Relaxed crystal structures

GaAlBN3 (R3m), relaxed in r2SCAN:
{"group": "R3m", "cell": {"a": 2.976, "c": 21.766}, "sites": [["Ga", "3a", 0, 0, 0], ["Al", "3a", 0, 0, 0.2125], ["B", "3a", 0, 0, 0.7798], ["N", "3a", 0, 0, 0.089], ["N", "3a", 0, 0, 0.2978], ["N", "3a", 0, 0, 0.8491]]}

GaAlBN3 (Cc), relaxed in r2SCAN:
{"group": "Cc", "cell": {"a": 8.885, "b": 5.115, "c": 4.738, "beta": 89.88}, "sites": [["Ga", "4a", 0.17, 0.3253, 0], ["Al", "4a", 0.8488, 0.3283, 0.0005], ["B", "4a", 0.0081, 0.1536, 0.498], ["N", "4a", 0.1577, 0.3033, 0.4089], ["N", "4a", 0.8655, 0.3177, 0.3965], ["N", "4a", 1.0045, 0.1246, 0.8451]]}

GaAlBN3 (P21), relaxed in r2SCAN:
{"group": "P2_1", "cell": {"a": 3.128, "b": 4.398, "c": 17.342, "beta": 94.31}, "sites": [["Ga", "2a", 0.2695, 0, 0.0468], ["N", "2a", 0.7693, 0.2559, 0.0463], ["Ga", "2a", 0.8085, 0.5006, 0.1395], ["N", "2a", 0.3088, 0.7584, 0.1408], ["Al", "2a", 0.3437, 0.0014, 0.2304], ["N", "2a", 0.8461, 0.2407, 0.231], ["Al", "2a", 0.8648, 0.4711, 0.3217], ["N", "2a", 0.37, 0.7469, 0.3183], ["B", "2a", 0.4892, 0.9077, 0.392], ["N", "2a", 0.5847, 0.23, 0.394], ["B", "2a", 0.525, 0.3947, 0.4646], ["N", "2a", 0.5079, 0.7296, 0.4635]]}

GaAlBN3 (P1), relaxed in r2SCAN:
{"group": "P1", "cell": {"a": 3.167, "b": 4.355, "c": 56.586, "alpha": 87.79, "beta": 91.27, "gamma": 90}, "sites": [["Ga", "1a", 0.261, 0.974, 0], ["N", "1a", 0.7609, 0.2554, 0.0003], ["Ga", "1a", 0.7612, 0.4845, 0.0289], ["N", "1a", 0.26, 0.7371, 0.0293], ["Ga", "1a", 0.2714, 0.9715, 0.0576], ["N", "1a", 0.7716, 0.2242, 0.0575], ["Ga", "1a", 0.7831, 0.4568, 0.086], ["N", "1a", 0.2831, 0.7099, 0.0861], ["Ga", "1a", 0.2944, 0.9417, 0.1147], ["N", "1a", 0.7944, 0.1958, 0.1146], ["Ga", "1a", 0.8058, 0.427, 0.1432], ["N", "1a", 0.3059, 0.6843, 0.1435], ["Al", "1a", 0.3168, 0.9129, 0.1711], ["N", "1a", 0.817, 0.154, 0.1714], ["Al", "1a", 0.8277, 0.3983, 0.1984], ["N", "1a", 0.3276, 0.6442, 0.1983], ["Al", "1a", 0.3385, 0.884, 0.2256], ["N", "1a", 0.8385, 0.1308, 0.2256], ["Al", "1a", 0.8494, 0.3702, 0.2529], ["N", "1a", 0.3494, 0.6171, 0.2529], ["Al", "1a", 0.3602, 0.8566, 0.2802], ["N", "1a", 0.8602, 0.1034, 0.2802], ["Al", "1a", 0.8711, 0.343, 0.3075], ["N", "1a", 0.3711, 0.5898, 0.3075], ["Al", "1a", 0.3819, 0.8293, 0.3349], ["N", "1a", 0.8819, 0.0761, 0.3349], ["Al", "1a", 0.8927, 0.3156, 0.3622], ["N", "1a", 0.3927, 0.5625, 0.3622], ["Al", "1a", 0.4036, 0.802, 0.3895], ["N", "1a", 0.9036, 0.0488, 0.3895], ["Al", "1a", 0.9144, 0.2883, 0.4168], ["N", "1a", 0.4144, 0.5352, 0.4168], ["Al", "1a", 0.4253, 0.7748, 0.4441], ["N", "1a", 0.9253, 0.0215, 0.4441], ["Al", "1a", 0.9361, 0.2618, 0.4713], ["N", "1a", 0.4361, 0.5076, 0.4714], ["Al", "1a", 0.4469, 0.7491, 0.4986], ["N", "1a", 0.9468, 0.9905, 0.4983], ["Ga", "1a", 0.958, 0.2354, 0.5265], ["N", "1a", 0.4579, 0.4929, 0.5262], ["Ga", "1a", 0.4693, 0.7215, 0.555], ["N", "1a", 0.9693, 0.9755, 0.5551], ["Ga", "1a", 0.9807, 0.208, 0.5836], ["N", "1a", 0.4807, 0.4612, 0.5836], ["Ga", "1a", 0.492, 0.6939, 0.6122], ["N", "1a", 0.992, 0.9469, 0.6121], ["Ga", "1a", 1.0036, 0.18, 0.6406], ["N", "1a", 0.5035, 0.4325, 0.6407], ["Ga", "1a", 0.5138, 0.6643, 0.6693], ["N", "1a", 1.015, 0.9172, 0.6689], ["Ga", "1a", 1.0141, 0.1248, 0.6982], ["N", "1a", 0.5142, 0.4066, 0.6979], ["B", "1a", 0.6243, 0.5511, 0.7207], ["N", "1a", 0.7509, 0.8669, 0.7219], ["B", "1a", 0.6361, 0.0242, 0.7429], ["N", "1a", 0.6045, 0.3593, 0.7424], ["B", "1a", 0.536, 0.5152, 0.7642], ["N", "1a", 0.5381, 0.8482, 0.7642], ["B", "1a", 0.4417, 0.0044, 0.7855], ["N", "1a", 0.4463, 0.3374, 0.7855], ["B", "1a", 0.3441, 0.4939, 0.8068], ["N", "1a", 0.3424, 0.8269, 0.8067], ["B", "1a", 0.2406, 0.9833, 0.8279], ["N", "1a", 0.2412, 0.3163, 0.8279], ["B", "1a", 0.1374, 0.4727, 0.8491], ["N", "1a", 0.1374, 0.8057, 0.8491], ["B", "1a", 1.0342, 0.9621, 0.8703], ["N", "1a", 1.0335, 0.2951, 0.8703], ["B", "1a", 0.9306, 0.4515, 0.8915], ["N", "1a", 0.9323, 0.7845, 0.8915], ["B", "1a", 0.833, 0.9408, 0.9127], ["N", "1a", 0.8285, 0.2739, 0.9127], ["B", "1a", 0.7389, 0.4302, 0.9341], ["N", "1a", 0.7367, 0.7634, 0.934], ["B", "1a", 0.6387, 0.918, 0.9554], ["N", "1a", 0.6704, 0.2526, 0.9558], ["B", "1a", 0.6507, 0.4227, 0.9776], ["N", "1a", 0.524, 0.7397, 0.9763]]}

GaAlBN3 (Pmm2), relaxed in r2SCAN:
{"group": "Pmm2", "cell": {"a": 12.593, "b": 12.886, "c": 4.35}, "sites": [["Al", "1a", 0, 0, 0], ["Al", "1c", 0.5, 0, 0.0001], ["Ga", "2e", 0.25, 0, 0.0012], ["N", "2e", 0.1221, 0, 0.2551], ["N", "2e", 0.378, 0, 0.2552], ["Al", "4i", 0.1243, 0.1238, 0.4997], ["Al", "4i", 0.3758, 0.1238, 0.4998], ["N", "2g", 0, 0.1194, 0.7406], ["N", "4i", 0.25, 0.1229, 0.7327], ["N", "2h", 0.5, 0.1195, 0.741], ["Ga", "2g", 0, 0.2296, 0.0411], ["Ga", "4i", 0.2501, 0.2302, 0.0424], ["Ga", "2h", 0.5, 0.23, 0.041], ["N", "4i", 0.1248, 0.243, 0.2543], ["N", "4i", 0.3753, 0.2431, 0.2546], ["B", "1b", 0, 0.5, 0.1961], ["B", "2f", 0.1995, 0.5, 0.1966], ["B", "2f", 0.3997, 0.5, 0.1973], ["N", "1b", 0, 0.5, 0.5291], ["N", "2f", 0.2001, 0.5, 0.5294], ["N", "2f", 0.4, 0.5, 0.5299], ["B", "2f", 0.1, 0.5, 0.6948], ["B", "2f", 0.3, 0.5, 0.6947], ["B", "1d", 0.5, 0.5, 0.6947], ["N", "2f", 0.0998, 0.5, 0.0285], ["N", "2f", 0.2996, 0.5, 0.0292], ["N", "1d", 0.5, 0.5, 0.0296]]}

GaAlBN3 (Cc), relaxed in r2SCAN:
{"group": "Cc", "cell": {"a": 8.517, "b": 5.087, "c": 6.198, "beta": 113.41}, "sites": [["Ga", "4a", 0.2, 0.4464, 0.835], ["Al", "4a", 0.8079, 0.4456, 0.6614], ["B", "4a", 0.0061, 0.0748, 0.2521], ["N", "4a", 1.0003, 0.354, 0.2507], ["N", "4a", 0.1744, 0.9383, 0.3249], ["N", "4a", 0.8439, 0.9225, 0.1821]]}

GaAlBN3 (P21), relaxed in r2SCAN:
{"group": "P2_1", "cell": {"a": 3.153, "b": 4.442, "c": 17.537, "beta": 94.58}, "sites": [["Al", "2a", 0.2697, 0, 0.0442], ["N", "2a", 0.7694, 0.2458, 0.0436], ["Al", "2a", 0.8083, 0.5021, 0.1305], ["N", "2a", 0.3085, 0.7423, 0.131], ["Ga", "2a", 0.3499, 0.0011, 0.2225], ["N", "2a", 0.848, 0.2522, 0.2173], ["Ga", "2a", 0.8942, 0.4763, 0.3092], ["N", "2a", 0.3736, 0.7638, 0.3128], ["B", "2a", 0.5033, 0.7156, 0.3961], ["N", "2a", 0.6327, 0.4003, 0.4009], ["B", "2a", 0.547, 0.2263, 0.466], ["N", "2a", 0.5062, -0.1015, 0.4634]]}

GaAlBN3 (P21), relaxed in r2SCAN:
{"group": "P2_1", "cell": {"a": 3.113, "b": 4.32, "c": 8.701, "beta": 95.61}, "sites": [["Al", "2a", 0.2736, 0, 0.0898], ["N", "2a", 0.7738, 0.2422, 0.085], ["Ga", "2a", 0.8146, 0.4749, 0.2762], ["N", "2a", 0.3131, 0.7632, 0.2719], ["B", "2a", 0.4325, 0.9142, 0.4242], ["N", "2a", 0.6079, 0.225, 0.4366]]}

GaAlBN3 (P21), relaxed in r2SCAN:
{"group": "P2_1", "cell": {"a": 3.159, "b": 4.359, "c": 34.747, "beta": 90.87}, "sites": [["Ga", "2a", 0.1818, 0, 0.1594], ["Ga", "2a", 0.2237, 0.0256, 0.3416], ["Ga", "2a", 0.2388, 0.0256, 0.4326], ["Ga", "2a", 0.2994, 0.0249, 0.7934], ["Al", "2a", 0.2092, 0.0266, 0.252], ["Al", "2a", 0.2537, 0.0255, 0.5224], ["Al", "2a", 0.2687, 0.026, 0.613], ["Al", "2a", 0.2838, 0.0258, 0.7036], ["B", "2a", 0.2238, 0.9388, 0.8771], ["B", "2a", 0.2271, 0.4232, 0.9132], ["B", "2a", 0.34, 0.9248, 0.9479], ["B", "2a", 0.4476, 0.4247, 0.9827], ["N", "2a", 0.0995, 0.2554, 0.8791], ["N", "2a", 0.2023, 0.7824, 0.2075], ["N", "2a", 0.2161, 0.7673, 0.2955], ["N", "2a", 0.2313, 0.7649, 0.3871], ["N", "2a", 0.2465, 0.7671, 0.4787], ["N", "2a", 0.2576, 0.758, 0.9125], ["N", "2a", 0.2612, 0.787, 0.5677], ["N", "2a", 0.2763, 0.7872, 0.6582], ["N", "2a", 0.2909, 0.767, 0.7474], ["N", "2a", 0.318, 0.7832, 0.8401], ["N", "2a", 0.3388, 0.2578, 0.948], ["N", "2a", 0.4412, 0.7577, 0.9827]]}
